Relaxed crystal structures

Mg15ZnNb32O96 (C2), relaxed in r2SCAN:
{"group": "C2", "cell": {"a": 20.111, "b": 11.435, "c": 17.414, "beta": 125.27}, "sites": [["Mg", "2a", 0, 0.0001, 0], ["Mg", "2a", 0, 0.5, 0], ["Mg", "2b", 0, 0.2501, 0.5], ["Mg", "4c", 0.125, 0.1655, 0], ["Mg", "4c", 0.125, 0.4154, 0.5], ["Mg", "4c", 0.125, 0.6654, 1], ["Mg", "4c", 0.1247, 0.9153, 0.5], ["Mg", "4c", 0.25, 0.0001, 0], ["Mg", "4c", 0.25, 0.2501, 0.4999], ["Zn", "2b", 0, 0.7471, 0.5], ["Nb", "4c", 0.0446, 0.4247, 0.8402], ["Nb", "4c", 0.0447, 0.9248, 0.8403], ["Nb", "4c", 0.0456, 0.1748, 0.3404], ["Nb", "4c", 0.0457, 0.6748, 0.3403], ["Nb", "4c", 0.0794, 0.4905, 0.6597], ["Nb", "4c", 0.0804, 0.2408, 0.1597], ["Nb", "4c", 0.0803, 0.7408, 0.1596], ["Nb", "4c", 0.0796, 0.9911, 0.6599], ["Nb", "4c", 0.1697, 0.2408, 0.8404], ["Nb", "4c", 0.1697, 0.7408, 0.8403], ["Nb", "4c", 0.1707, 0.4907, 0.3404], ["Nb", "4c", 0.1706, 0.9908, 0.3403], ["Nb", "4c", 0.2044, 0.1748, 0.6596], ["Nb", "4c", 0.2043, 0.6744, 0.6597], ["Nb", "4c", 0.2053, 0.4247, 0.1597], ["Nb", "4c", 0.2053, 0.9247, 0.1597], ["O", "4c", 0.0003, 0.3903, 0.4208], ["O", "4c", 0.0003, 0.8914, 0.4203], ["O", "4c", 0.0033, 0.1356, 0.5959], ["O", "4c", 0.0032, 0.635, 0.5956], ["O", "4c", 0.0324, 0.2802, 0.9041], ["O", "4c", 0.0324, 0.7801, 0.9042], ["O", "4c", 0.0398, 0.0206, 0.7446], ["O", "4c", 0.0397, 0.5203, 0.7442], ["O", "4c", 0.0455, 0.025, 0.9208], ["O", "4c", 0.0454, 0.2704, 0.7557], ["O", "4c", 0.0454, 0.525, 0.9207], ["O", "4c", 0.0453, 0.7703, 0.7555], ["O", "4c", 0.0795, 0.1404, 0.0793], ["O", "4c", 0.0797, 0.3953, 0.2444], ["O", "4c", 0.0795, 0.6404, 0.0792], ["O", "4c", 0.0796, 0.8952, 0.2444], ["O", "4c", 0.0853, 0.1452, 0.2556], ["O", "4c", 0.0852, 0.6453, 0.2557], ["O", "4c", 0.0926, 0.3853, 0.0958], ["O", "4c", 0.0925, 0.8853, 0.0958], ["O", "4c", 0.1217, 0.0302, 0.4042], ["O", "4c", 0.1218, 0.5302, 0.4042], ["O", "4c", 0.1245, 0.7751, 0.5792], ["O", "4c", 0.1253, 0.2751, 0.4207], ["O", "4c", 0.1248, 0.2751, 0.5793], ["O", "4c", 0.1252, 0.7751, 0.4208], ["O", "4c", 0.1284, 0.0303, 0.5958], ["O", "4c", 0.1284, 0.53, 0.5959], ["O", "4c", 0.1574, 0.3854, 0.9041], ["O", "4c", 0.1574, 0.8853, 0.9042], ["O", "4c", 0.1648, 0.1453, 0.7444], ["O", "4c", 0.1647, 0.6451, 0.7443], ["O", "4c", 0.1704, 0.3951, 0.7557], ["O", "4c", 0.1705, 0.6405, 0.9207], ["O", "4c", 0.1705, 0.8951, 0.7558], ["O", "4c", 0.1705, 0.1405, 0.9208], ["O", "4c", 0.2045, 0.525, 0.0792], ["O", "4c", 0.2045, 0.025, 0.0793], ["O", "4c", 0.2047, 0.2701, 0.2444], ["O", "4c", 0.2046, 0.7703, 0.2443], ["O", "4c", 0.2103, 0.0203, 0.2556], ["O", "4c", 0.2102, 0.5203, 0.2556], ["O", "4c", 0.2175, 0.2801, 0.0958], ["O", "4c", 0.2175, 0.7802, 0.0958], ["O", "4c", 0.2468, 0.1353, 0.4042], ["O", "4c", 0.2467, 0.6354, 0.4042], ["O", "4c", 0.2498, 0.3905, 0.5792], ["O", "4c", 0.2496, 0.8904, 0.5793]]}

CaMg15Nb32O96 (C2), relaxed in r2SCAN:
{"group": "C2", "cell": {"a": 20.158, "b": 11.458, "c": 17.453, "beta": 125.15}, "sites": [["Ca", "2a", 0, 0, 0], ["Mg", "2a", 0, 0.4893, 0], ["Mg", "2b", 0, 0.2396, 0.5], ["Mg", "2b", 0, 0.7405, 0.5], ["Mg", "4c", 0.125, 0.0755, 0.4996], ["Mg", "4c", 0.1253, 0.3226, 0.0005], ["Mg", "4c", 0.1255, 0.5752, 0.5005], ["Mg", "4c", 0.1263, 0.8209, 1], ["Mg", "4c", 0.2499, 0.7404, 0.4999], ["Mg", "4c", 0.2499, 0.9904, 0.9998], ["Nb", "4c", 0.0438, 0.0659, 0.8375], ["Nb", "4c", 0.0446, 0.5641, 0.8404], ["Nb", "4c", 0.0463, 0.316, 0.3407], ["Nb", "4c", 0.0461, 0.8158, 0.341], ["Nb", "4c", 0.0773, 0.4981, 0.6574], ["Nb", "4c", 0.0788, 0, 0.6586], ["Nb", "4c", 0.0812, 0.746, 0.1617], ["Nb", "4c", 0.0829, 0.2509, 0.162], ["Nb", "4c", 0.1679, 0.7506, 0.8384], ["Nb", "4c", 0.1692, 0.2494, 0.8398], ["Nb", "4c", 0.1713, 0.9989, 0.3407], ["Nb", "4c", 0.1716, 0.4995, 0.3414], ["Nb", "4c", 0.2029, 0.8171, 0.6577], ["Nb", "4c", 0.2043, 0.3149, 0.6597], ["Nb", "4c", 0.2061, 0.5643, 0.1604], ["Nb", "4c", 0.2116, 0.065, 0.1642], ["O", "4c", 0.0007, 0.1003, 0.421], ["O", "4c", 0.0011, 0.5994, 0.4216], ["O", "4c", 0.0027, 0.3547, 0.5952], ["O", "4c", 0.0028, 0.855, 0.5953], ["O", "4c", 0.0299, 0.2055, 0.9053], ["O", "4c", 0.0317, 0.7072, 0.9037], ["O", "4c", 0.0388, 0.4698, 0.7434], ["O", "4c", 0.0388, 0.9705, 0.7421], ["O", "4c", 0.0443, 0.7206, 0.7552], ["O", "4c", 0.0447, 0.2212, 0.7553], ["O", "4c", 0.0455, 0.463, 0.9202], ["O", "4c", 0.0483, 0.9568, 0.9139], ["O", "4c", 0.0802, 0.3503, 0.0801], ["O", "4c", 0.0802, 0.5934, 0.2447], ["O", "4c", 0.0806, 0.094, 0.2452], ["O", "4c", 0.0833, 0.8417, 0.0816], ["O", "4c", 0.0861, 0.3451, 0.257], ["O", "4c", 0.0865, 0.8438, 0.2566], ["O", "4c", 0.0939, 0.6017, 0.0973], ["O", "4c", 0.102, 0.1122, 0.1046], ["O", "4c", 0.122, 0.4603, 0.4045], ["O", "4c", 0.1221, 0.96, 0.4042], ["O", "4c", 0.1244, 0.2158, 0.579], ["O", "4c", 0.124, 0.7157, 0.5783], ["O", "4c", 0.1254, 0.2157, 0.4208], ["O", "4c", 0.1253, 0.7154, 0.4209], ["O", "4c", 0.1273, 0.9615, 0.5944], ["O", "4c", 0.1276, 0.4601, 0.5955], ["O", "4c", 0.1564, 0.6044, 0.9031], ["O", "4c", 0.1566, 0.1054, 0.9031], ["O", "4c", 0.1635, 0.8459, 0.743], ["O", "4c", 0.1645, 0.3452, 0.7442], ["O", "4c", 0.1675, 0.596, 0.7535], ["O", "4c", 0.1694, 0.0947, 0.7548], ["O", "4c", 0.1701, 0.349, 0.9205], ["O", "4c", 0.1722, 0.8486, 0.9217], ["O", "4c", 0.2048, 0.4646, 0.0795], ["O", "4c", 0.2047, 0.9653, 0.0797], ["O", "4c", 0.2059, 0.7183, 0.2459], ["O", "4c", 0.2074, 0.223, 0.2484], ["O", "4c", 0.2114, 0.4701, 0.257], ["O", "4c", 0.212, 0.9698, 0.2571], ["O", "4c", 0.2187, 0.7088, 0.0968], ["O", "4c", 0.2202, 0.2101, 0.0981], ["O", "4c", 0.2473, 0.8547, 0.4044], ["O", "4c", 0.2476, 0.3562, 0.4057], ["O", "4c", 0.2496, 0.1003, 0.5788], ["O", "4c", 0.2498, 0.5995, 0.579]]}

Mg16TaNb31O96 (P1), relaxed in r2SCAN:
{"group": "P1", "cell": {"a": 11.569, "b": 15.32, "c": 11.432, "alpha": 111.88, "beta": 60.38, "gamma": 100.62}, "sites": [["Mg", "1a", 0.375, 0, 0.3952], ["Mg", "1a", 0.1254, -0.0009, 0.8552], ["Mg", "1a", 0.125, 0.4997, 0.8543], ["Mg", "1a", 0.3752, 0.4997, 0.8947], ["Mg", "1a", 0.3737, -0.0008, 0.8951], ["Mg", "1a", 0.1252, -0.0002, 0.3543], ["Mg", "1a", 0.1251, 0.4998, 0.3545], ["Mg", "1a", 0.3751, 0.4998, 0.3948], ["Mg", "1a", 0.8753, -0.0005, 0.1451], ["Mg", "1a", 0.6248, 0, 0.605], ["Mg", "1a", 0.6253, 0.4997, 0.6041], ["Mg", "1a", 0.8752, 0.4998, 0.6447], ["Mg", "1a", 0.8751, -0.0001, 0.6449], ["Mg", "1a", 0.6253, 0, 0.1046], ["Mg", "1a", 0.6251, 0.4998, 0.1043], ["Mg", "1a", 0.8751, 0.4997, 0.1446], ["Ta", "1a", 0.1271, 0.8392, 0.016], ["Nb", "1a", 0.374, 0.1596, 0.7346], ["Nb", "1a", 0.3764, 0.659, 0.7324], ["Nb", "1a", 0.1241, 0.3402, 0.0159], ["Nb", "1a", 0.3741, 0.3401, 0.5748], ["Nb", "1a", 0.1261, 0.6593, 0.1744], ["Nb", "1a", 0.124, 0.1594, 0.6757], ["Nb", "1a", 0.3774, 0.8399, 0.0735], ["Nb", "1a", 0.126, 0.8402, 0.5147], ["Nb", "1a", 0.374, 0.1595, 0.2345], ["Nb", "1a", 0.376, 0.6595, 0.2335], ["Nb", "1a", 0.1241, 0.3402, 0.5159], ["Nb", "1a", 0.3741, 0.3402, 0.0748], ["Nb", "1a", 0.126, 0.6596, 0.6746], ["Nb", "1a", 0.124, 0.1595, 0.1757], ["Nb", "1a", 0.3758, 0.8403, 0.5741], ["Nb", "1a", 0.626, 0.8402, 0.7647], ["Nb", "1a", 0.8741, 0.1595, 0.4846], ["Nb", "1a", 0.8761, 0.6597, 0.4834], ["Nb", "1a", 0.6241, 0.3401, 0.7658], ["Nb", "1a", 0.8741, 0.3402, 0.3247], ["Nb", "1a", 0.6265, 0.6591, 0.9244], ["Nb", "1a", 0.6241, 0.1595, 0.4256], ["Nb", "1a", 0.876, 0.8402, 0.8237], ["Nb", "1a", 0.6257, 0.84, 0.2649], ["Nb", "1a", 0.8743, 0.1594, 0.9844], ["Nb", "1a", 0.8765, 0.6599, 0.9834], ["Nb", "1a", 0.6241, 0.3401, 0.2657], ["Nb", "1a", 0.874, 0.3401, 0.8248], ["Nb", "1a", 0.6266, 0.6597, 0.4241], ["Nb", "1a", 0.624, 0.1593, 0.9256], ["Nb", "1a", 0.8758, 0.841, 0.3237], ["O", "1a", 0.2043, 0.9204, 0.9154], ["O", "1a", 0.2952, 0.0792, 0.8342], ["O", "1a", 0.4551, 0.579, 0.7539], ["O", "1a", 0.0453, 0.4206, 0.9951], ["O", "1a", 0.2953, 0.4205, 0.7547], ["O", "1a", 0.205, 0.5791, 0.9945], ["O", "1a", 0.0453, 0.0791, 0.5744], ["O", "1a", 0.4551, 0.9206, 0.1752], ["O", "1a", 0.4643, 0.9039, 0.9172], ["O", "1a", 0.0359, 0.0955, 0.8325], ["O", "1a", 0.2146, 0.5954, 0.7427], ["O", "1a", 0.2858, 0.4041, 0.0063], ["O", "1a", 0.0357, 0.404, 0.7365], ["O", "1a", 0.4645, 0.5956, 0.0127], ["O", "1a", 0.2858, 0.0957, 0.6022], ["O", "1a", 0.2145, 0.9035, 0.1466], ["O", "1a", 0.2896, 0.7552, 0.9196], ["O", "1a", 0.2102, 0.2443, 0.8293], ["O", "1a", 0.0402, 0.7443, 0.9144], ["O", "1a", 0.4602, 0.2555, 0.8351], ["O", "1a", 0.2101, 0.2554, 0.585], ["O", "1a", 0.2902, 0.7442, 0.1642], ["O", "1a", 0.4602, 0.2442, 0.5793], ["O", "1a", 0.0412, 0.7559, 0.1686], ["O", "1a", 0.205, 0.9205, 0.415], ["O", "1a", 0.2953, 0.079, 0.334], ["O", "1a", 0.4549, 0.5791, 0.2541], ["O", "1a", 0.0453, 0.4206, 0.4951], ["O", "1a", 0.2953, 0.4206, 0.2547], ["O", "1a", 0.2048, 0.5792, 0.4947], ["O", "1a", 0.0449, 0.0794, 0.0748], ["O", "1a", 0.455, 0.9205, 0.6748], ["O", "1a", 0.4642, 0.904, 0.4171], ["O", "1a", 0.0357, 0.0956, 0.3325], ["O", "1a", 0.2143, 0.5956, 0.2428], ["O", "1a", 0.2858, 0.404, 0.5063], ["O", "1a", 0.0358, 0.4041, 0.2365], ["O", "1a", 0.4647, 0.5956, 0.5126], ["O", "1a", 0.2856, 0.0957, 0.1024], ["O", "1a", 0.2143, 0.904, 0.6469], ["O", "1a", 0.2899, 0.7554, 0.4199], ["O", "1a", 0.2102, 0.2443, 0.3294], ["O", "1a", 0.04, 0.7442, 0.414], ["O", "1a", 0.4601, 0.2555, 0.335], ["O", "1a", 0.2102, 0.2555, 0.085], ["O", "1a", 0.2901, 0.744, 0.664], ["O", "1a", 0.4602, 0.2442, 0.0794], ["O", "1a", 0.0399, 0.7555, 0.6698], ["O", "1a", 0.7049, 0.9206, 0.6651], ["O", "1a", 0.7951, 0.0792, 0.5843], ["O", "1a", 0.9549, 0.5792, 0.5039], ["O", "1a", 0.5454, 0.4205, 0.745], ["O", "1a", 0.7954, 0.4206, 0.5047], ["O", "1a", 0.705, 0.579, 0.7443], ["O", "1a", 0.5452, 0.0791, 0.3245], ["O", "1a", 0.9542, 0.9207, 0.9251], ["O", "1a", 0.9643, 0.904, 0.6668], ["O", "1a", 0.5357, 0.0957, 0.5825], ["O", "1a", 0.7145, 0.5957, 0.4927], ["O", "1a", 0.7858, 0.404, 0.7563], ["O", "1a", 0.5358, 0.404, 0.4864], ["O", "1a", 0.9643, 0.5957, 0.7628], ["O", "1a", 0.7857, 0.0956, 0.3523], ["O", "1a", 0.7142, 0.904, 0.8971], ["O", "1a", 0.7898, 0.7554, 0.6699], ["O", "1a", 0.7102, 0.2442, 0.5793], ["O", "1a", 0.5401, 0.7442, 0.6642], ["O", "1a", 0.9601, 0.2555, 0.5851], ["O", "1a", 0.7102, 0.2555, 0.335], ["O", "1a", 0.7899, 0.7442, 0.9144], ["O", "1a", 0.9601, 0.2443, 0.3295], ["O", "1a", 0.5398, 0.7554, 0.9201], ["O", "1a", 0.7047, 0.9205, 0.1655], ["O", "1a", 0.7953, 0.0791, 0.0843], ["O", "1a", 0.9549, 0.5793, 0.0042], ["O", "1a", 0.5453, 0.4205, 0.245], ["O", "1a", 0.7953, 0.4205, 0.0047], ["O", "1a", 0.7049, 0.5791, 0.2443], ["O", "1a", 0.5448, 0.0789, 0.8249], ["O", "1a", 0.9549, 0.9206, 0.425], ["O", "1a", 0.964, 0.904, 0.1672], ["O", "1a", 0.5357, 0.0956, 0.0825], ["O", "1a", 0.7145, 0.5958, 0.9929], ["O", "1a", 0.7858, 0.4041, 0.2563], ["O", "1a", 0.5358, 0.4041, 0.9865], ["O", "1a", 0.9644, 0.5957, 0.2624], ["O", "1a", 0.7857, 0.0955, 0.8523], ["O", "1a", 0.7141, 0.9043, 0.3975], ["O", "1a", 0.7896, 0.7554, 0.1702], ["O", "1a", 0.7102, 0.2442, 0.0793], ["O", "1a", 0.5397, 0.7443, 0.1644], ["O", "1a", 0.9602, 0.2555, 0.085], ["O", "1a", 0.7101, 0.2554, 0.8349], ["O", "1a", 0.7904, 0.7442, 0.4136], ["O", "1a", 0.9601, 0.2441, 0.8294], ["O", "1a", 0.5399, 0.7555, 0.42]]}
